Relaxed structures from a DFT study of the aqueous cleavage of the Ta-O bond of TaO(OH)2-OTaO(OH)2 (a cluster model of Ta2O5) by acid hydrolysis with H3O⁺; 2 further explicit waters, hydrolysis

They can include metastable forms and fragments. Learned potentials proposed many of the starting structures.

The reactants' complex (11 H, 10 O and 2 Ta atoms, charge +1, singlet), relaxed in B3LYP-D4 in a continuum of water:
23
pbc="F F F"
O 2.712 -0.245 0.514
Ta 1.736 -1.276 -0.539
O 2.679 -1.651 -2.169
O 1.259 -2.901 0.405
O 0.169 -0.246 -0.872
Ta -0.829 1.405 -0.515
O -1.736 2.726 0.543
O -2.189 1.163 -1.825
O 0.246 2.584 -1.581
O 0.767 1.649 1.062
O -1.433 -2.494 1.183
O -1.704 0.073 0.962
H 3.553 -1.308 -2.413
H 1.688 -3.186 1.228
H -2.17 0.544 -2.572
H 1.089 2.984 -1.321
H -1.941 2.795 1.486
H 1.015 2.547 1.334
H 1.596 1.115 0.974
H -2.029 -2.971 0.584
H -0.526 -2.738 0.894
H -1.592 -0.935 1.028
H -2.362 0.367 1.611

The products' complex (11 H, 10 O and 2 Ta atoms, charge +1, singlet), relaxed in B3LYP-D4 in a continuum of water:
23
pbc="F F F"
O -1.574 -3.782 1.996
Ta -0.925 -2.306 1.316
O 0.316 -2.661 -0.121
O -2.32 -1.169 0.615
O 0.031 -1.271 2.63
Ta 0.795 1.692 -0.609
O 0.235 3.446 -0.044
O 2.682 2.03 -0.788
O 0.411 2.008 -2.471
O -1.355 1.049 -0.597
O 1.12 -0.394 -1.361
O 0.829 0.864 1.083
H 0.583 -3.532 -0.455
H -3.272 -1.354 0.613
H 3.315 1.875 -0.07
H -0.083 1.539 -3.157
H 0.134 3.689 0.889
H -1.718 0.252 -0.127
H 0.176 -1.484 3.565
H 0.858 -1.23 -0.894
H 0.999 -0.551 -2.311
H -1.847 1.132 -1.429
H 0.611 0.159 1.729
